Relaxed structures from a DFT study of Zn on Ga's site next to a vacancy of O in InGaZnO4 (P2/m)

They can include metastable forms and reference structures, such as a clean host or a free molecule. Learned potentials proposed many of the starting structures, and made any amorphous part.

A periodic cell (Ga23In24O95Zn25, charge -1), relaxed in HSE06:
167
Lattice="-6.6269 -7.6318 8.5523 -6.6422 7.5823 -8.6074 -3.3892 -9.5682 -8.6349" pbc="T T T"
O -9.946 -1.992 -15.014
Ga -8.353 -2.895 -14.742
O -13.323 -5.787 -12.866
O -6.702 -5.781 -12.79
O -8.354 -2.92 -12.794
O -10.003 -5.77 -12.698
O -11.653 -2.916 -12.681
O -10.003 -0.065 -12.694
O -8.317 2.796 -12.651
In -11.675 -4.832 -11.692
In -8.359 -4.819 -11.691
In -10.006 -1.96 -11.672
In -6.691 -1.956 -11.675
In -8.35 0.885 -11.636
O -11.716 -6.762 -10.717
O -6.72 -3.875 -10.674
O -8.37 -6.719 -10.566
O -10.008 -3.874 -10.563
O -8.346 -1.043 -10.637
Zn -16.645 -9.591 -8.67
Zn -11.692 -6.74 -8.712
Zn -6.687 -3.861 -8.688
Zn -8.334 -1.018 -8.666
Ga -13.364 -9.588 -8.649
Ga -6.723 -9.584 -8.621
Ga -8.374 -6.737 -8.614
Zn -5.012 -6.717 -8.611
Ga -10.02 -3.886 -8.618
Ga -5.019 -1.017 -8.586
Ga -6.669 1.851 -8.586
O -13.435 -7.695 -8.472
O -6.767 -7.708 -8.456
O -8.406 -4.852 -8.411
O -10.057 -2.007 -8.401
O -6.71 3.735 -8.385
O -9.983 -7.651 -8.341
O -11.619 -4.805 -8.343
O -4.979 -4.751 -8.345
O -6.621 -1.926 -8.277
O -8.274 0.929 -8.28
O -6.737 -9.592 -6.474
O -13.411 -9.539 -6.499
O -8.406 -6.763 -6.467
O -10.055 -3.915 -6.455
O -11.706 -1.068 -6.464
O -8.338 4.717 -6.452
O -9.968 -9.544 -6.375
O -11.648 -6.715 -6.375
O -5.009 -6.643 -6.403
O -13.285 -3.887 -6.363
O -3.348 -3.949 -6.436
O -5.029 -1.034 -6.416
O -6.687 1.844 -6.436
O -6.605 -3.824 -6.331
O -8.262 -0.975 -6.339
O -9.909 1.89 -6.336
O -4.907 4.779 -6.308
Ga -8.344 -10.502 -6.184
Ga -10.027 -7.663 -6.163
Ga -11.667 -4.839 -6.162
Ga -8.289 0.914 -6.156
Zn -11.716 -10.489 -6.098
Zn -5.005 -10.481 -6.064
Zn -6.657 -7.648 -6.064
Zn -13.59 -7.517 -6.111
Zn -3.188 -7.549 -6.121
Zn -8.33 -4.822 -6.077
Ga -4.99 -4.811 -6.13
Zn -9.989 -1.974 -6.067
Ga -6.641 -1.946 -6.136
Zn -6.633 3.794 -6.052
Zn -3.321 -2.003 -6.042
Zn -4.982 0.911 -6.04
O -8.348 -10.501 -4.239
O -10.004 -7.674 -4.219
O -11.646 -4.828 -4.215
O -5.012 -4.794 -4.179
O -13.298 -1.973 -4.209
O -6.661 -1.942 -4.19
O -8.285 0.905 -4.214
O -10.018 -13.378 -4.138
O -11.643 -10.532 -4.111
O -13.3 -7.675 -4.101
O -6.66 -7.647 -4.072
O -8.304 -4.796 -4.084
O -9.954 -1.94 -4.08
O -3.311 -1.922 -4.054
O -11.607 0.891 -4.114
O -4.96 0.947 -4.054
In -8.35 -12.41 -3.192
In -9.937 1.855 -3.164
In -11.665 -12.448 -3.087
In -10.003 -9.579 -3.102
In -6.68 -9.563 -3.074
In -11.657 -6.733 -3.109
In -8.333 -6.716 -3.089
In -5.005 -6.706 -3.063
In -13.304 -3.883 -3.113
In -9.982 -3.864 -3.093
In -6.659 -3.849 -3.076
In -3.34 -3.84 -3.065
In -11.631 -1.004 -3.066
In -8.309 -0.993 -3.072
In -4.989 -0.98 -3.074
In -6.635 1.882 -3.059
In -1.671 -0.973 -3.019
In -3.32 1.893 -3.018
O -11.68 -14.371 -2.101
O -8.332 -14.325 -2.132
O -6.726 -11.497 -2.102
O -8.364 -8.632 -2.087
O -10.008 -5.783 -2.095
O -11.656 -2.935 -2.101
O -5.021 -2.892 -2.064
O -6.665 -0.042 -2.071
O -9.971 -11.488 -1.997
O -11.64 -8.637 -1.974
O -13.292 -5.78 -1.969
O -3.38 -5.729 -2.026
O -8.311 -2.895 -1.955
O -9.949 -0.014 -1.976
O -5.038 -8.616 -1.924
O -6.665 -5.749 -1.947
O -1.675 -2.878 -1.921
O -3.337 -0.022 -1.937
Ga -8.346 -14.334 -0.274
Zn -6.692 -11.489 -0.1
Zn -8.331 -8.627 -0.1
Zn -9.977 -5.766 -0.109
Zn -3.348 -5.734 -0.059
Zn -11.619 -2.909 -0.113
Zn -4.996 -2.875 -0.086
Zn -6.646 -0.019 -0.082
Ga -9.992 -11.512 -0.036
Ga -5.038 -8.627 0.008
Ga -6.679 -5.756 -0.009
Ga -8.331 -2.888 -0.009
Ga -1.678 -2.862 0.021
O -8.388 -12.52 0.145
O -9.869 -15.21 0.201
O -10.038 -9.63 0.176
O -11.687 -6.766 0.175
O -5.07 -6.735 0.218
O -6.715 -3.868 0.199
O -11.537 -0.983 0.231
O -8.368 -1.001 0.182
O -1.727 -0.983 0.177
O -6.638 -9.558 0.289
O -8.273 -6.688 0.286
O -9.916 -3.833 0.276
O -3.287 -3.788 0.328
O -4.939 -0.939 0.312
O -8.358 -2.877 2.134
O -8.257 -8.583 2.244
O -6.707 -5.763 2.15
O -9.898 -5.713 2.243
O -4.922 -2.824 2.277
Ga -8.298 -6.703 2.449
Ga -3.297 -3.794 2.44
Zn -8.31 -12.747 2.499
Ga -6.665 -9.59 2.456
Zn -4.997 -6.701 2.512
Ga -9.935 -3.83 2.455
Zn -6.652 -3.812 2.515
O -8.311 -6.706 4.391
In -6.65 -5.743 5.48
O -6.654 -7.637 6.53

A periodic cell (Ga23In24O95Zn25, charge +1), relaxed in HSE06:
167
Lattice="-6.6269 -7.6318 8.5523 -6.6422 7.5823 -8.6074 -3.3892 -9.5682 -8.6349" pbc="T T T"
Zn -10.028 -1.996 -17.204
O -9.996 -2.131 -15.011
Ga -8.368 -2.981 -14.73
O -13.326 -5.793 -12.832
O -6.689 -5.791 -12.766
O -8.359 -2.935 -12.791
O -9.984 -0.064 -12.786
O -8.313 2.766 -12.766
O -10.02 -5.781 -12.666
O -11.667 -2.931 -12.656
In -11.68 -4.842 -11.653
In -8.359 -4.836 -11.673
In -10.006 -1.975 -11.671
In -6.693 -1.974 -11.679
In -8.35 0.883 -11.674
O -11.736 -6.771 -10.661
O -6.719 -3.881 -10.665
O -8.343 -1.026 -10.683
O -8.369 -6.728 -10.553
O -10.012 -3.879 -10.552
Zn -11.666 -6.731 -8.691
Zn -6.702 -3.848 -8.679
Zn -8.338 -1.001 -8.691
Ga -13.358 -9.631 -8.617
Ga -8.368 -6.74 -8.614
Zn -5.03 -6.719 -8.597
Ga -10.008 -3.868 -8.612
Ga -5.042 -0.988 -8.608
Ga -6.685 1.851 -8.615
O -6.772 -7.734 -8.446
O -8.41 -4.856 -8.409
O -10.051 -1.99 -8.43
O -6.72 3.723 -8.424
O -9.973 -7.669 -8.317
O -11.612 -4.796 -8.297
O -4.987 -4.754 -8.322
O -6.632 -1.909 -8.302
O -8.285 0.938 -8.31
O -13.471 -7.686 -8.217
O -13.37 -9.704 -6.475
O -6.734 -9.615 -6.46
O -8.395 -6.739 -6.465
O -10.027 -3.863 -6.452
O -11.668 -1.02 -6.466
O -8.346 4.661 -6.452
O -9.955 -9.56 -6.354
O -11.555 -6.682 -6.368
O -5.121 -6.613 -6.41
O -13.212 -3.785 -6.362
O -3.459 -3.817 -6.444
O -5.066 -0.984 -6.44
O -6.699 1.84 -6.444
O -6.636 -3.785 -6.344
O -8.268 -0.952 -6.34
O -9.908 1.884 -6.315
O -4.918 4.717 -6.291
Ga -8.336 -10.532 -6.172
Ga -9.957 -7.682 -6.154
Ga -11.612 -4.792 -6.16
Zn -11.637 -10.599 -6.068
Zn -13.097 -7.835 -6.106
Zn -3.616 -7.808 -6.096
Zn -6.725 -7.68 -6.051
Zn -8.329 -4.801 -6.071
Ga -5.053 -4.778 -6.135
Ga -6.659 -1.914 -6.133
Ga -8.293 0.922 -6.141
Zn -5.068 -10.585 -6.032
Zn -9.972 -1.934 -6.039
Zn -3.369 -1.869 -6.037
Zn -5 0.942 -6.022
Zn -6.647 3.762 -6.02
O -8.346 -10.512 -4.219
O -13.324 -7.665 -4.202
O -10.003 -7.681 -4.218
O -11.649 -4.818 -4.23
O -5.015 -4.792 -4.2
O -13.293 -1.945 -4.199
O -6.663 -1.93 -4.19
O -8.289 0.912 -4.189
O -10.009 -13.384 -4.102
O -11.625 -10.548 -4.083
O -6.659 -7.657 -4.07
O -8.308 -4.788 -4.085
O -9.957 -1.909 -4.05
O -3.305 -1.915 -4.061
O -11.605 0.903 -4.074
O -4.964 0.951 -4.041
In -8.344 -12.415 -3.179
In -11.661 -12.463 -3.052
In -9.995 -9.58 -3.082
In -6.684 -9.565 -3.056
In -11.651 -6.722 -3.119
In -8.331 -6.706 -3.084
In -5.012 -6.697 -3.081
In -13.296 -3.875 -3.124
In -9.975 -3.85 -3.082
In -6.665 -3.839 -3.078
In -3.353 -3.835 -3.089
In -4.994 -0.977 -3.072
In -9.936 1.86 -3.145
In -11.628 -0.991 -3.026
In -8.305 -0.983 -3.049
In -1.672 -0.968 -3.003
In -6.638 1.875 -3.034
In -3.318 1.884 -3.003
O -11.662 -14.387 -2.057
O -6.741 -11.506 -2.056
O -8.363 -8.625 -2.085
O -10.012 -5.775 -2.105
O -3.362 -5.734 -2.086
O -11.659 -2.932 -2.097
O -5.019 -2.895 -2.079
O -6.663 -0.043 -2.055
O -8.331 -14.324 -2.042
O -11.671 -8.621 -2.012
O -5.01 -8.597 -1.956
O -13.316 -5.787 -2.028
O -6.661 -5.744 -1.964
O -8.311 -2.89 -1.952
O -1.681 -2.915 -1.964
O -9.941 -11.507 -1.945
O -9.952 0.025 -1.91
O -3.339 -0.033 -1.935
Ga -8.352 -14.339 -0.215
Zn -6.668 -11.456 -0.086
Zn -8.328 -8.6 -0.101
Zn -9.978 -5.761 -0.115
Zn -3.347 -5.734 -0.1
Zn -11.623 -2.935 -0.107
Zn -4.996 -2.888 -0.1
Zn -6.635 -0.037 -0.074
Ga -10.022 -11.479 -0.017
Ga -5.018 -8.6 -0.015
Ga -6.671 -5.752 -0.024
Ga -8.323 -2.908 -0.009
Ga -1.69 -2.893 -0.002
Ga -3.34 -0.039 0.01
O -10.051 -9.591 0.148
O -11.701 -6.743 0.127
O -5.059 -6.717 0.183
O -6.705 -3.875 0.193
O -8.351 -1.021 0.199
O -1.741 -1.019 0.158
O -6.621 -9.52 0.28
O -8.269 -6.667 0.285
O -9.915 -3.834 0.281
O -3.297 -3.805 0.31
O -11.543 -1.001 0.27
O -4.938 -0.962 0.33
O -9.835 -15.206 0.417
O -8.389 -12.553 0.385
O -8.339 -2.938 2.148
O -8.252 -8.563 2.241
O -6.691 -5.773 2.163
O -9.903 -5.729 2.25
O -4.916 -2.847 2.305
Zn -8.333 -12.145 2.493
Ga -6.622 -9.486 2.47
Ga -8.292 -6.684 2.455
Zn -4.981 -6.676 2.538
Ga -9.931 -3.859 2.474
Zn -6.631 -3.841 2.537
Ga -3.305 -3.82 2.454
O -8.304 -6.702 4.405
In -6.651 -5.747 5.492
O -6.655 -7.622 6.574

A periodic cell (Ga23In24O95Zn25, net moment 1 μB), relaxed in HSE06:
167
Lattice="-6.6269 -7.6318 8.5523 -6.6422 7.5823 -8.6074 -3.3892 -9.5682 -8.6349" pbc="T T T"
Zn -10.024 -1.981 -17.218
O -9.975 -2.074 -15.019
Ga -8.357 -2.939 -14.741
O -13.325 -5.79 -12.853
O -6.694 -5.785 -12.781
O -8.356 -2.927 -12.798
O -9.994 -0.064 -12.755
O -10.011 -5.775 -12.687
O -11.661 -2.924 -12.673
O -8.313 2.787 -12.711
In -11.677 -4.837 -11.678
In -8.358 -4.827 -11.687
In -10.005 -1.967 -11.678
In -6.691 -1.964 -11.683
In -8.348 0.886 -11.669
O -11.727 -6.766 -10.695
O -6.719 -3.876 -10.674
O -8.346 -1.031 -10.669
O -8.37 -6.722 -10.565
O -10.009 -3.876 -10.563
Zn -11.676 -6.733 -8.71
Zn -6.694 -3.852 -8.688
Zn -8.336 -1.007 -8.687
Ga -13.358 -9.609 -8.638
Ga -6.727 -9.596 -8.628
Ga -8.372 -6.738 -8.619
Zn -5.025 -6.716 -8.61
Ga -10.013 -3.876 -8.62
Ga -5.03 -1.001 -8.601
Ga -6.677 1.851 -8.607
O -6.771 -7.722 -8.457
O -8.407 -4.853 -8.415
O -10.053 -1.996 -8.421
O -6.715 3.729 -8.408
O -13.449 -7.69 -8.344
O -9.978 -7.66 -8.335
O -11.614 -4.799 -8.325
O -4.982 -4.75 -8.338
O -6.627 -1.915 -8.295
O -8.28 0.935 -8.299
O -13.39 -9.615 -6.489
O -6.737 -9.604 -6.472
O -8.404 -6.751 -6.471
O -10.039 -3.887 -6.459
O -11.687 -1.043 -6.47
O -8.343 4.685 -6.457
O -9.96 -9.553 -6.369
O -11.598 -6.696 -6.376
O -5.079 -6.624 -6.413
O -3.398 -3.886 -6.441
O -13.246 -3.832 -6.367
O -5.046 -1.01 -6.432
O -6.692 1.842 -6.444
O -6.621 -3.802 -6.343
O -8.265 -0.962 -6.344
O -9.909 1.886 -6.329
O -4.911 4.748 -6.304
Ga -8.341 -10.518 -6.182
Ga -9.994 -7.674 -6.162
Ga -11.637 -4.813 -6.166
Ga -8.29 0.919 -6.154
Zn -11.678 -10.541 -6.087
Zn -5.042 -10.539 -6.053
Zn -13.345 -7.658 -6.128
Zn -6.699 -7.665 -6.061
Zn -3.433 -7.695 -6.119
Zn -8.329 -4.811 -6.079
Ga -5.021 -4.791 -6.138
Zn -9.98 -1.952 -6.058
Ga -6.65 -1.927 -6.139
Zn -3.342 -1.938 -6.045
Zn -4.99 0.926 -6.036
Zn -6.639 3.778 -6.042
O -8.346 -10.507 -4.233
O -13.307 -7.67 -4.155
O -10.002 -7.677 -4.221
O -11.645 -4.821 -4.227
O -5.014 -4.792 -4.195
O -13.295 -1.955 -4.207
O -6.662 -1.935 -4.195
O -8.287 0.91 -4.207
O -10.014 -13.381 -4.124
O -11.632 -10.541 -4.1
O -6.66 -7.652 -4.075
O -8.305 -4.791 -4.089
O -9.956 -1.922 -4.069
O -3.307 -1.916 -4.062
O -11.607 0.898 -4.098
O -4.961 0.95 -4.052
In -8.347 -12.413 -3.191
In -9.937 1.858 -3.161
In -11.662 -12.455 -3.073
In -9.998 -9.579 -3.096
In -6.682 -9.564 -3.069
In -11.652 -6.727 -3.118
In -8.331 -6.71 -3.09
In -5.009 -6.7 -3.079
In -13.298 -3.877 -3.122
In -9.978 -3.855 -3.093
In -6.662 -3.843 -3.082
In -3.346 -3.836 -3.085
In -8.307 -0.987 -3.066
In -4.991 -0.978 -3.079
In -6.636 1.879 -3.052
In -11.629 -0.996 -3.049
In -1.672 -0.969 -3.014
In -3.319 1.889 -3.014
O -11.669 -14.379 -2.081
O -8.333 -14.326 -2.087
O -6.734 -11.502 -2.084
O -8.363 -8.628 -2.09
O -10.009 -5.777 -2.104
O -3.369 -5.733 -2.066
O -11.656 -2.932 -2.102
O -5.019 -2.894 -2.078
O -6.664 -0.042 -2.068
O -9.954 -11.498 -1.974
O -11.655 -8.628 -1.997
O -13.304 -5.783 -2.003
O -6.662 -5.746 -1.961
O -8.31 -2.891 -1.958
O -5.021 -8.604 -1.947
O -1.678 -2.897 -1.947
O -9.949 0.008 -1.947
O -3.338 -0.027 -1.94
Ga -8.348 -14.335 -0.245
Zn -6.677 -11.469 -0.1
Zn -8.329 -8.612 -0.104
Zn -9.977 -5.763 -0.116
Zn -3.346 -5.735 -0.089
Zn -11.62 -2.921 -0.113
Zn -4.996 -2.882 -0.099
Zn -6.64 -0.028 -0.083
Ga -10.005 -11.493 -0.031
Ga -5.027 -8.612 -0.009
Ga -6.675 -5.753 -0.022
Ga -8.326 -2.897 -0.014
Ga -1.685 -2.879 0.004
O -11.694 -6.753 0.148
O -10.044 -9.609 0.16
O -5.063 -6.725 0.195
O -6.71 -3.871 0.192
O -11.538 -0.991 0.246
O -8.358 -1.011 0.186
O -1.736 -1.003 0.163
O -9.852 -15.207 0.324
O -8.387 -12.532 0.266
O -6.628 -9.537 0.278
O -8.27 -6.676 0.281
O -9.914 -3.833 0.275
O -3.293 -3.799 0.313
O -4.94 -0.952 0.316
O -8.348 -2.905 2.138
O -8.253 -8.571 2.238
O -6.698 -5.767 2.153
O -9.9 -5.72 2.243
O -4.919 -2.836 2.286
Ga -8.294 -6.692 2.448
Ga -3.302 -3.809 2.442
Zn -8.308 -12.455 2.477
Ga -6.644 -9.536 2.46
Zn -4.989 -6.688 2.52
Ga -9.931 -3.844 2.461
Zn -6.643 -3.825 2.521
O -8.307 -6.703 4.394
In -6.65 -5.744 5.479
O -6.655 -7.627 6.551
